Relaxed surfaces of Ca2Al2O5 (Pmna)

Miller indices refer to the conventional cell with roughly a = 7.2 Å, b = 5.4 Å, c = 5.4 Å. A slab's termination, or an adsorbate's site, needn't be the most stable one. Unless it was free, the lattice is the bulk crystal's, which may come from another functional.

A (101) slab (12 Al, 12 Ca and 30 O atoms), relaxed in r2SCAN with the first 24 atoms held:
54
Lattice="5.3172 0 0 0 8.96 0 0 0 27.8608" pbc="T T F"
Ca 1.403 0.917 11.79
O 4.2 0.917 11.79
O 2.659 3.157 11.79
O 1.117 5.397 11.79
Ca 3.914 5.397 11.79
O 2.659 7.637 11.79
Al 1.396 4.05 13
Al 3.921 8.53 13
O 0 0.256 13.93
O 2.659 0.256 13.93
O 1.117 2.496 13.93
Ca 3.914 2.496 13.93
O 0 4.736 13.93
O 2.659 4.736 13.93
Ca 1.403 6.976 13.93
O 4.2 6.976 13.93
Al 1.396 0.942 14.861
Al 3.921 5.422 14.861
O 2.659 1.835 16.071
Ca 1.403 4.075 16.071
O 4.2 4.075 16.071
O 2.659 6.315 16.071
O 1.117 8.555 16.071
Ca 3.914 8.555 16.071
Ca 1.016 7.056 7.24
O 4.527 5.903 7.304
O 0.679 0.173 7.505
Al 3.935 5.569 8.847
Al 1.151 0.904 8.947
O 2.274 6.21 9.187
O 2.74 1.492 9.427
O 3.835 4.057 9.738
Ca 1.445 3.974 9.808
Ca 3.941 8.486 9.827
O 0.214 2.105 9.885
O 4.925 6.443 10.033
O 0.952 8.523 10.112
Al 3.848 2.37 10.497
Al 1.324 6.855 10.606
Al 3.696 2.75 17.103
Al 1.469 7.452 17.456
O 4.76 1.55 17.756
O 0.983 5.723 18.027
O 2.507 3.404 18.184
O 2.941 8.177 18.155
Ca 4.09 6.132 18.431
O 0.224 8.146 18.689
Al 4.163 0.245 18.896
Ca 1.446 1.472 19.015
Al 1.666 4.586 19.241
O 0.654 3.441 20.066
O 3.041 5.201 20.096
O 3.447 1.161 20.157
Ca 3.93 3.253 20.691

A (101) slab (12 Al, 12 Ca and 30 O atoms), relaxed in r2SCAN with the first 18 atoms held:
54
Lattice="5.3172 0 0 0 8.96 0 0 0 26.6511" pbc="T T F"
Al 1.396 4.05 11.79
Al 3.921 8.53 11.79
O 0 0.256 12.721
O 2.659 0.256 12.721
O 1.117 2.496 12.721
Ca 3.914 2.496 12.721
O 0 4.736 12.721
O 2.659 4.736 12.721
Ca 1.403 6.976 12.721
O 4.2 6.976 12.721
Al 1.396 0.942 13.651
Al 3.921 5.422 13.651
O 2.659 1.835 14.861
Ca 1.403 4.075 14.861
O 4.2 4.075 14.861
O 2.659 6.315 14.861
O 1.117 8.555 14.861
Ca 3.914 8.555 14.861
Al 1.288 1.064 7.848
Al 4.029 5.544 7.848
O 2.897 1.671 8.019
O 2.42 6.151 8.019
Ca 1.545 3.983 8.629
Ca 3.772 8.463 8.629
O 4.048 4.084 8.744
O 1.27 8.564 8.744
O 0.302 2.116 8.8
O 5.016 6.596 8.8
Al 3.894 2.363 9.342
Al 1.423 6.843 9.342
O 4.138 0.825 10.435
O 1.179 5.305 10.435
O 2.625 3.018 10.582
O 2.693 7.498 10.582
Ca 1.309 0.994 10.818
Ca 4.008 5.474 10.818
Al 3.792 2.799 16.108
Al 1.525 7.279 16.108
O 4.446 1.222 16.642
O 0.871 5.702 16.642
O 2.304 3.368 16.904
O 3.013 7.848 16.904
Ca 1.41 1.301 17.315
Ca 3.907 5.781 17.315
O 4.823 3.709 17.388
O 0.494 8.189 17.388
Al 1.166 4.272 17.956
Al 4.151 8.752 17.956
O 3.013 0.738 18.945
O 2.304 5.218 18.945
O 0.771 2.883 19.124
O 4.546 7.363 19.124
Ca 3.64 2.891 19.216
Ca 1.677 7.371 19.216

A (111) slab (16 Al, 16 Ca and 40 O atoms), relaxed in r2SCAN with the first 27 atoms held:
72
Lattice="7.5208 0 0 3.7593 8.1322 0 0 0 28.2698" pbc="T T F"
O 1.882 3.785 11.724
O 5.642 3.785 11.724
O 3.761 7.851 11.724
O 7.522 7.851 11.724
Al 3.838 3.707 11.875
O 3.912 5.453 12.424
Ca 1.934 1.341 12.511
Ca 5.591 1.293 12.604
O 7.372 5.314 12.691
Al 3.592 7.017 13.324
O 3.763 2.916 13.391
O 9.403 6.982 13.391
Al 7.692 6.947 13.458
O 7.674 0.517 14.091
Ca 9.455 4.538 14.178
Ca 5.591 4.49 14.271
O 3.613 0.378 14.358
Al 3.687 2.125 14.908
O 1.883 2.046 15.058
O 5.643 2.046 15.058
O 3.763 6.112 15.058
O 7.523 6.112 15.058
Al 7.599 1.968 15.209
O 7.674 3.714 15.759
Ca 9.455 7.735 15.846
Ca 5.591 7.687 15.938
O 3.613 3.575 16.025
O 3.617 6.898 7.161
O 7.085 6.529 7.282
Ca 5.431 0.086 7.485
Ca 5.562 8.013 7.525
O 9.319 4.753 8.01
Al 3.33 5.527 8.081
O 3.706 1.351 8.322
Al 7.929 5.737 8.536
O 6.965 1.171 8.729
Ca 2.128 2.945 9.407
O 4.173 4.849 9.401
O 8.598 7.2 9.403
Ca 5.62 2.985 9.462
O 1.852 0.188 9.824
O 7.323 4.736 9.86
Al 3.673 0.457 10.019
Al 7.707 0.677 10.238
O 3.841 2.158 10.755
Ca 5.594 6.092 11.025
O 7.575 2.205 11.072
Ca 9.381 6.163 11.284
Al 7.481 3.937 11.537
O 7.561 1.028 16.711
O 5.629 5.115 16.71
Al 7.521 5.255 16.733
O 3.697 1.123 16.795
Al 3.759 5.249 16.783
O 9.428 5.558 16.786
Ca 1.878 2.799 17.319
Ca 5.47 2.842 17.363
O 4.088 6.828 18.012
O 7.225 6.824 18.074
Al 3.945 0.364 18.344
Al 7.352 0.354 18.334
O 7.677 4.24 18.332
O 5.656 0.112 18.508
O 3.677 4.264 18.544
Ca 9.351 5.852 18.992
Ca 5.672 5.528 19.074
O 7.998 1.605 19.301
O 3.446 1.555 19.497
Al 7.63 3.225 19.834
Al 3.366 3.196 19.906
O 5.91 3.576 20.197
O 1.787 3.812 20.434

A (100) slab (8 Al, 8 Ca and 20 O atoms), relaxed in r2SCAN with the first 14 atoms held:
36
Lattice="5.3172 0 0 0 5.3187 0 0 0 29.4411" pbc="T T F"
O 2.659 0 12.918
Al 1.396 1.503 12.918
O 0 2.659 12.918
O 2.659 2.659 12.918
Al 3.921 3.816 12.918
O 1.117 1.33 14.721
Ca 3.914 1.33 14.721
Ca 1.403 3.989 14.721
O 4.2 3.989 14.721
O 0 0 16.523
O 2.659 0 16.523
Al 1.396 1.156 16.523
O 2.659 2.659 16.523
Al 3.921 4.163 16.523
Ca 3.554 1.494 7.594
O 3.943 3.637 7.658
O 4.993 1.239 9.044
O 2.392 0.033 9.292
Al 3.448 3.954 9.262
Al 1.231 1.237 9.67
O 2.296 2.619 9.685
O 4.201 4.076 10.967
Ca 3.888 1.245 11.061
Ca 1.262 3.981 11.249
O 0.849 0.89 11.361
O 4.468 3.55 18.08
Ca 4.055 1.322 18.192
Ca 1.429 3.904 18.38
O 1.117 1.416 18.474
Al 4.087 3.896 19.771
O 3.021 5.279 19.756
O 2.925 2.692 20.149
Al 1.869 1.294 20.179
O 0.325 3.899 20.397
O 1.374 0.978 21.783
Ca 1.763 4.153 21.847
